Relaxed structures: Al0.5625Ga0.4375As0.375P0.625/In0.25Ga0.75As0.375P0.625 on AlP(001)

Each layer is strained to the substrate's lattice, and an alloy is one quasirandom cell.

Bulk Al0.5625Ga0.4375As0.375P0.625, strained in its (001) plane (9 Al, 6 As, 7 Ga and 10 P atoms), relaxed in r2SCAN+rVV10:
32
Lattice="7.7259 0 0 0 7.7259 0 0 0 11.1761" pbc="T T T"
Ga 3.861 3.864 0.719
Al 3.91 7.724 0.676
Al 7.68 7.724 0.749
Al 0.002 3.864 0.792
As 1.95 0.003 2.121
P 5.776 0 2.123
P 1.949 3.861 2.12
P 5.777 3.862 2.117
Al 5.786 1.936 3.485
Al 1.94 1.981 3.532
Ga 1.943 5.746 3.529
Al 5.788 5.789 3.483
P 3.876 1.946 4.869
P 7.712 1.949 4.866
P 3.878 5.78 4.868
P 7.714 5.779 4.865
Al 7.722 0 6.21
Ga 3.906 3.864 6.239
Ga 3.863 7.725 6.199
Ga 7.681 3.865 6.259
As 1.94 0 7.662
As 1.945 3.863 7.662
P 5.779 3.863 7.653
As 5.784 7.724 7.661
Ga 1.978 1.934 9.118
Al 5.749 1.982 9.063
Al 5.748 5.743 9.063
Ga 1.977 5.792 9.118
P 3.881 1.946 10.503
As 7.708 1.946 10.498
P 3.881 5.779 10.501
As 7.707 5.778 10.496

Bulk In0.25Ga0.75As0.375P0.625, strained in its (001) plane (6 As, 12 Ga, 4 In and 10 P atoms), relaxed in r2SCAN+rVV10:
32
Lattice="7.7259 0 0 0 7.7259 0 0 0 11.5549" pbc="T T T"
Ga 3.894 7.7 0.623
Ga 7.681 0.021 0.672
Ga 7.687 3.849 0.748
Ga 3.89 3.89 0.697
P 1.957 3.929 2.026
As 1.954 7.659 2.027
As 5.755 0.006 2.147
P 5.755 3.858 2.14
Ga 1.989 5.749 3.499
Ga 5.76 5.748 3.521
In 2.024 1.971 3.581
Ga 5.699 1.978 3.583
As 0.01 5.779 4.854
As 7.63 1.94 4.985
As 3.884 5.781 5.056
P 3.956 1.943 5.18
Ga 3.903 0.014 6.541
Ga 3.903 3.849 6.555
In 7.696 3.906 6.592
In 7.693 7.678 6.574
P 2.043 3.944 7.968
P 2.04 7.641 7.967
P 5.691 0.005 8.084
P 5.691 3.861 8.08
In 1.949 1.935 9.447
Ga 2.019 5.786 9.403
Ga 5.716 5.788 9.408
Ga 5.755 1.943 9.462
P 3.878 5.779 10.837
As 7.715 5.78 10.79
P 3.947 1.948 10.934
P 7.626 1.952 10.899

A superlattice of the two layers (15 Al, 18 As, 28 Ga, 5 In and 30 P atoms), relaxed in r2SCAN:
96
Lattice="7.7259 0 0 0 7.7259 0 0 0 34.0965" pbc="T T T"
Al 3.92 0.018 0.665
Ga 3.88 3.848 0.719
Al 7.671 7.701 0.698
Al 7.715 3.88 0.759
As 1.939 0.007 2.084
P 1.941 3.856 2.092
P 5.79 3.878 2.12
P 5.788 7.708 2.108
Al 5.798 1.932 3.466
Al 1.93 1.978 3.513
Ga 1.94 5.747 3.504
Al 5.791 5.792 3.489
P 3.877 1.944 4.843
P 7.714 1.947 4.862
P 3.871 5.783 4.857
P 7.721 5.781 4.862
Ga 3.859 0.003 6.19
Al 7.723 0.001 6.21
Ga 3.903 3.861 6.227
Ga 7.683 3.865 6.258
P 5.776 3.863 7.648
As 1.941 0.002 7.661
As 1.947 3.862 7.663
As 5.781 7.725 7.658
Ga 1.979 1.932 9.12
Al 5.746 1.981 9.064
Al 5.745 5.744 9.064
Ga 1.978 5.795 9.121
P 3.879 1.944 10.51
As 7.708 1.945 10.497
P 3.88 5.782 10.51
As 7.705 5.782 10.499
Al 3.907 0 11.871
Al 7.677 0.001 11.933
Ga 3.857 3.864 11.905
Al 0.004 3.862 11.967
As 1.942 0.005 13.314
P 5.778 0.008 13.318
P 1.941 3.862 13.31
P 5.783 3.857 13.292
Al 5.79 1.948 14.686
Al 1.935 1.982 14.728
Ga 1.928 5.747 14.727
Al 5.797 5.78 14.655
P 3.892 5.768 16.032
P 3.874 1.963 16.061
P 7.715 1.965 16.079
P 7.695 5.77 16.068
Ga 3.88 7.714 17.345
Ga 7.703 0.002 17.403
Ga 3.886 3.881 17.445
Ga 7.699 3.871 17.5
P 1.961 3.936 18.787
As 1.961 7.654 18.78
As 5.757 0.02 18.863
P 5.758 3.846 18.882
Ga 5.757 5.755 20.248
In 2.02 1.97 20.333
Ga 5.707 1.972 20.332
Ga 1.995 5.752 20.258
As 0.003 5.782 21.602
As 7.631 1.938 21.746
As 3.894 5.784 21.807
P 3.958 1.941 21.928
Ga 3.907 0.015 23.298
Ga 3.905 3.848 23.307
In 7.694 3.91 23.349
In 7.692 7.674 23.335
P 2.046 3.943 24.727
P 2.045 7.641 24.728
P 5.688 0.005 24.849
P 5.686 3.859 24.843
In 1.957 1.933 26.214
Ga 5.749 1.942 26.232
Ga 2.026 5.786 26.165
Ga 5.709 5.786 26.174
As 7.717 5.78 27.541
P 3.878 5.779 27.623
P 3.948 1.946 27.728
P 7.627 1.949 27.655
Ga 7.679 0.017 28.982
Ga 3.897 7.695 28.983
Ga 7.691 3.849 29.05
Ga 3.89 3.892 29.052
P 1.93 3.928 30.361
As 1.928 7.654 30.364
P 5.788 3.865 30.469
As 5.785 7.72 30.496
Ga 1.923 5.744 31.839
In 1.974 1.969 31.915
Ga 5.751 1.989 31.907
Ga 5.805 5.733 31.882
As 0.009 5.765 33.336
As 3.857 5.775 33.321
P 3.962 1.953 33.43
As 7.628 1.951 33.423
